Relaxed structures: P-3m1 SnS2(0001) on P63/mmc GaSe(0001)

1 cell of SnS2(0001) on 1 of GaSe(0001), with [2-1-10] along [11-20]; the film is strained by +2.5% and +2.5% in the plane and −2.2% along its normal. The learned potential PET-MAD placed the film on the substrate, for up to three pairs of terminations. DFT then relaxed up to 6 Å on each side of the interface, with the rest of the substrate held and the rest of the film rigid, and the same atoms of each slab alone.

The interface (6 Ga, 8 S, 6 Se and 4 Sn atoms), relaxed in r2SCAN+rVV10:
24
Lattice="3.7575 0 0 -1.8787 3.2541 0 0 0 57.6" pbc="T T F"
Se -0.001 2.173 6.7
Ga 1.877 1.087 7.864
Ga 1.88 1.085 10.304
Se 0 2.169 11.466
Se 1.879 1.085 14.725
Ga 0 2.169 15.885
Ga 0 2.169 18.318
Se 1.879 1.085 19.477
Se 0 2.169 22.737
Ga 1.878 1.084 23.895
Ga 1.875 1.076 26.326
Se -0.003 2.16 27.479
S 1.845 1.016 30.593
Sn -0.034 2.099 32.024
S 1.844 3.183 33.45
S -0.062 2.077 36.465
Sn 1.817 3.162 37.897
S 1.817 0.992 39.328
S -0.062 2.077 42.263
Sn 1.817 3.162 43.694
S 1.817 0.992 45.126
S -0.065 2.08 48.072
Sn 1.816 3.164 49.503
S 1.816 0.995 50.933

The strained slab of P-3m1 SnS2(0001) alone (8 S and 4 Sn atoms), relaxed in r2SCAN+rVV10:
12
Lattice="3.7575 0 0 -1.8787 3.2541 0 0 0 33.6" pbc="T T F"
S 1.806 0.978 6.637
Sn -0.072 2.063 8.066
S 1.807 3.146 9.499
S -0.074 2.067 12.495
Sn 1.804 3.152 13.927
S 1.804 0.983 15.358
S -0.074 2.067 18.293
Sn 1.804 3.152 19.724
S 1.804 0.983 21.155
S -0.077 2.07 24.101
Sn 1.804 3.155 25.532
S 1.804 0.986 26.963
